Relaxed structures: P63mc CdS(10-10) on Cmcm DyCl3(001)

4 cells of CdS(10-10) on 5 of DyCl3(001), with [1-210] along [310]; the film is strained by +2.9% and −3.5% in the plane and +0.6% along its normal. The learned potential PET-MAD placed the film on the substrate, for up to three pairs of terminations. DFT then relaxed up to 6 Å on each side of the interface, with the rest of the substrate held and the rest of the film rigid, and the same atoms of each slab alone.

The interface (48 Cd, 75 Cl, 25 Dy and 48 S atoms), relaxed in r2SCAN+rVV10:
196
Lattice="5.6654 5.8993 0 -7.5538 11.7985 0 0 0 56" pbc="T T F"
Cl -1.891 3.868 7.222
Cl 1.886 3.868 7.222
Cl -3.779 9.767 7.222
Cl -0.002 9.767 7.222
Cl -1.891 15.667 7.222
Cl -3.778 6.902 8.761
Cl -0.002 6.902 8.761
Cl 3.775 6.902 8.761
Cl -5.667 12.801 8.761
Cl -1.89 12.801 8.761
Dy -0.004 2.907 8.896
Dy -1.892 8.806 8.896
Dy 1.885 8.806 8.896
Dy -3.78 14.706 8.896
Dy -0.004 14.706 8.896
Cl -1.89 4.179 10.438
Cl 1.887 4.179 10.438
Cl -3.779 10.078 10.438
Cl -0.002 10.078 10.438
Cl -1.89 15.977 10.438
Cl 0.001 1.736 11.554
Cl -1.887 7.636 11.554
Cl 1.89 7.636 11.554
Cl -3.776 13.535 11.554
Cl 0.001 13.535 11.554
Dy -1.889 3.03 13.121
Dy 1.888 3.03 13.121
Cl 0 4.886 13.121
Cl 3.777 4.886 13.121
Dy -3.777 8.929 13.121
Dy 0 8.929 13.121
Cl -5.665 10.785 13.121
Cl -1.888 10.785 13.121
Cl 1.888 10.785 13.121
Dy -1.888 14.829 13.121
Cl 0 1.742 14.674
Cl -1.888 7.641 14.674
Cl 1.888 7.641 14.674
Cl -3.777 13.541 14.674
Cl 0 13.541 14.674
Cl -1.888 4.157 15.801
Cl 1.889 4.157 15.801
Cl -3.777 10.056 15.801
Cl 0 10.056 15.801
Cl -1.888 15.956 15.801
Dy 0 2.869 17.353
Cl -3.777 6.913 17.353
Cl 0 6.913 17.353
Cl 3.777 6.913 17.353
Dy -1.889 8.768 17.353
Dy 1.888 8.768 17.353
Cl -5.665 12.812 17.353
Cl -1.889 12.812 17.353
Dy -3.777 14.668 17.353
Dy 0 14.668 17.353
Cl -1.888 4.157 18.905
Cl 1.889 4.157 18.905
Cl -3.777 10.056 18.905
Cl 0 10.056 18.905
Cl -1.888 15.956 18.905
Cl 0 1.742 20.032
Cl -1.888 7.641 20.032
Cl 1.888 7.641 20.032
Cl -3.777 13.541 20.032
Cl 0 13.541 20.032
Dy -1.889 3.03 21.585
Dy 1.888 3.03 21.585
Cl 0 4.886 21.585
Cl 3.777 4.886 21.585
Dy -3.777 8.929 21.585
Dy 0 8.929 21.585
Cl -5.665 10.785 21.585
Cl -1.888 10.785 21.585
Cl 1.888 10.785 21.585
Dy -1.888 14.829 21.585
Cl -0.005 1.784 23.075
Cl -1.889 7.636 23.165
Cl -0.034 13.596 23.165
Cl 1.948 7.648 23.252
Cl -3.776 13.659 23.288
Cl -3.829 10.167 24.125
Cl 1.74 4.236 24.276
Cl -1.914 4.313 24.337
Cl 0.103 10.095 24.256
Cl -1.758 16.198 24.258
Dy -1.928 8.967 25.584
Dy -3.735 15.152 25.726
Dy 2.017 8.803 25.927
Cl -0.097 6.921 26.02
Cl -3.897 7.261 26.095
Dy -5.645 9.234 26.112
Cl -1.876 13.304 26.221
Cl 4.388 7.675 26.301
Dy -0.051 4.126 26.468
Cl -5.582 13.684 26.995
Cl -3.464 10.382 27.126
Cl 2.408 5.074 27.172
Cl -2.542 4.763 27.383
Cl -0.113 9.85 27.381
Cl -1.986 16.463 27.395
S 2.418 7.687 29.089
S -5.481 8.881 29.145
S -0.06 4.341 29.277
Cd 4.287 6.102 29.437
S -2.702 12.087 29.561
Cd 1.855 2.758 29.651
Cd -3.656 7.402 29.777
Cd -0.905 10.491 29.879
Cd 0.645 6.524 30.406
Cd -2.207 3.608 30.457
Cd -4.665 10.9 30.483
S -1.408 8.105 30.564
S -6.702 12.479 30.576
Cd -1.751 14.094 30.609
S -3.728 15.696 30.616
S 1.42 11.075 30.67
S -1.654 2.997 32.892
S 1.15 5.97 32.871
S -4.018 10.343 32.922
Cd 0.314 1.384 32.965
Cd 3.119 4.371 33.009
Cd -2.036 8.746 32.972
Cd 0.786 11.726 33.03
S -1.166 13.327 32.972
Cd -0.846 5.044 34.157
S -2.817 6.675 34.173
Cd 1.987 7.994 34.157
Cd -6.039 9.469 34.157
S 0.016 9.624 34.173
Cd -3.206 12.418 34.157
S -5.178 14.049 34.173
S -2.345 16.998 34.173
S -0.219 4.462 36.544
S 2.614 7.411 36.544
S -5.412 8.886 36.544
S -2.58 11.836 36.544
Cd 1.752 2.832 36.561
Cd 4.585 5.782 36.561
Cd -3.441 7.257 36.561
Cd -0.609 10.206 36.561
Cd -2.262 3.569 37.773
Cd 0.571 6.519 37.773
S -1.401 8.149 37.79
Cd -4.622 10.943 37.773
S 1.432 11.099 37.79
S -6.594 12.574 37.79
Cd -1.79 13.893 37.773
S -3.761 15.524 37.79
Cd 0.335 1.357 40.177
S -1.635 2.987 40.16
Cd 3.168 4.307 40.177
S 1.197 5.936 40.16
Cd -2.025 8.731 40.177
S -3.996 10.361 40.16
Cd 0.808 11.681 40.177
S -1.163 13.31 40.16
Cd -0.846 5.044 41.389
S -2.817 6.675 41.406
Cd 1.987 7.994 41.389
Cd -6.039 9.469 41.389
S 0.016 9.624 41.406
Cd -3.206 12.418 41.389
S -5.178 14.049 41.406
S -2.345 16.998 41.406
Cd 1.752 2.832 43.794
S -0.219 4.462 43.777
Cd 4.585 5.782 43.794
Cd -3.441 7.257 43.794
S 2.614 7.411 43.777
S -5.412 8.886 43.777
Cd -0.609 10.206 43.794
S -2.58 11.836 43.777
Cd -2.3 3.621 44.928
Cd 0.533 6.571 44.928
Cd -4.661 10.995 44.928
Cd -1.828 13.944 44.928
S -1.437 8.174 45.056
S 1.396 11.123 45.056
S -6.63 12.598 45.056
S -3.797 15.548 45.056
S -1.694 3.036 47.339
S 1.138 5.985 47.339
S -4.055 10.41 47.339
S -1.222 13.359 47.339
Cd 0.335 1.424 47.507
Cd 3.168 4.374 47.507
Cd -2.025 8.799 47.507
Cd 0.808 11.748 47.507
Cd -1.194 5.393 47.996
Cd 1.639 8.342 47.996
Cd -3.555 12.767 47.996
Cd -0.722 15.716 47.996
S 2.247 2.417 48.773
S 5.079 5.367 48.773
S -2.947 6.842 48.773
S -0.114 9.791 48.773

The strained slab of P63mc CdS(10-10) alone (48 Cd and 48 S atoms), relaxed in r2SCAN+rVV10:
96
Lattice="5.6654 5.8993 0 -7.5538 11.7985 0 0 0 33.6" pbc="T T F"
S -0.341 4.623 7.003
S 2.493 7.571 7.003
S -5.534 9.046 7.003
S -2.702 11.997 7.002
Cd 1.412 3.174 7.779
Cd 4.245 6.123 7.777
Cd -3.781 7.598 7.779
Cd -0.948 10.548 7.779
Cd -2.256 3.633 8.266
Cd 0.578 6.583 8.266
Cd -4.616 11.007 8.265
Cd -1.783 13.957 8.266
S -1.452 8.195 8.435
S 1.381 11.144 8.435
S -6.645 12.619 8.434
S -3.812 15.569 8.434
S -1.67 3.011 10.723
S 1.163 5.961 10.723
S -4.031 10.385 10.722
S -1.198 13.335 10.722
Cd 0.3 1.408 10.845
Cd 3.133 4.358 10.845
Cd -2.061 8.782 10.845
Cd 0.772 11.732 10.845
Cd -0.841 5.043 11.981
S -2.812 6.673 11.998
Cd 1.992 7.992 11.981
Cd -6.034 9.467 11.981
S 0.02 9.623 11.998
Cd -3.201 12.417 11.981
S -5.173 14.047 11.998
S -2.34 16.997 11.998
Cd 1.756 2.831 14.385
S -0.215 4.46 14.368
Cd 4.589 5.78 14.385
Cd -3.437 7.255 14.385
S 2.618 7.41 14.368
S -5.408 8.885 14.368
Cd -0.604 10.205 14.385
S -2.575 11.834 14.368
Cd -2.257 3.568 15.597
Cd 0.575 6.518 15.597
S -1.396 8.148 15.614
Cd -4.618 10.942 15.597
S 1.437 11.098 15.614
S -6.589 12.572 15.614
Cd -1.785 13.892 15.597
S -3.757 15.522 15.614
Cd 0.34 1.356 18.002
S -1.631 2.985 17.985
Cd 3.173 4.306 18.002
S 1.202 5.935 17.985
Cd -2.021 8.73 18.002
S -3.992 10.359 17.985
Cd 0.812 11.68 18.002
S -1.159 13.309 17.985
Cd -0.841 5.043 19.213
S -2.812 6.673 19.23
Cd 1.992 7.992 19.213
Cd -6.034 9.467 19.213
S 0.02 9.623 19.23
Cd -3.201 12.417 19.213
S -5.173 14.047 19.23
S -2.34 16.997 19.23
Cd 1.756 2.831 21.618
S -0.215 4.46 21.601
Cd 4.589 5.78 21.618
Cd -3.437 7.255 21.618
S 2.618 7.41 21.601
S -5.408 8.885 21.601
Cd -0.604 10.205 21.618
S -2.575 11.834 21.601
Cd -2.296 3.619 22.752
Cd 0.537 6.569 22.752
Cd -4.656 10.994 22.752
Cd -1.823 13.943 22.752
S -1.432 8.172 22.881
S 1.4 11.122 22.881
S -6.626 12.597 22.881
S -3.793 15.546 22.881
S -1.69 3.034 25.164
S 1.143 5.984 25.164
S -4.05 10.408 25.164
S -1.218 13.358 25.164
Cd 0.34 1.423 25.331
Cd 3.173 4.373 25.331
Cd -2.021 8.797 25.331
Cd 0.812 11.747 25.331
Cd -1.19 5.391 25.82
Cd 1.643 8.341 25.82
Cd -3.55 12.765 25.82
Cd -0.717 15.715 25.82
S 2.251 2.416 26.598
S 5.084 5.366 26.598
S -2.942 6.84 26.598
S -0.11 9.79 26.598
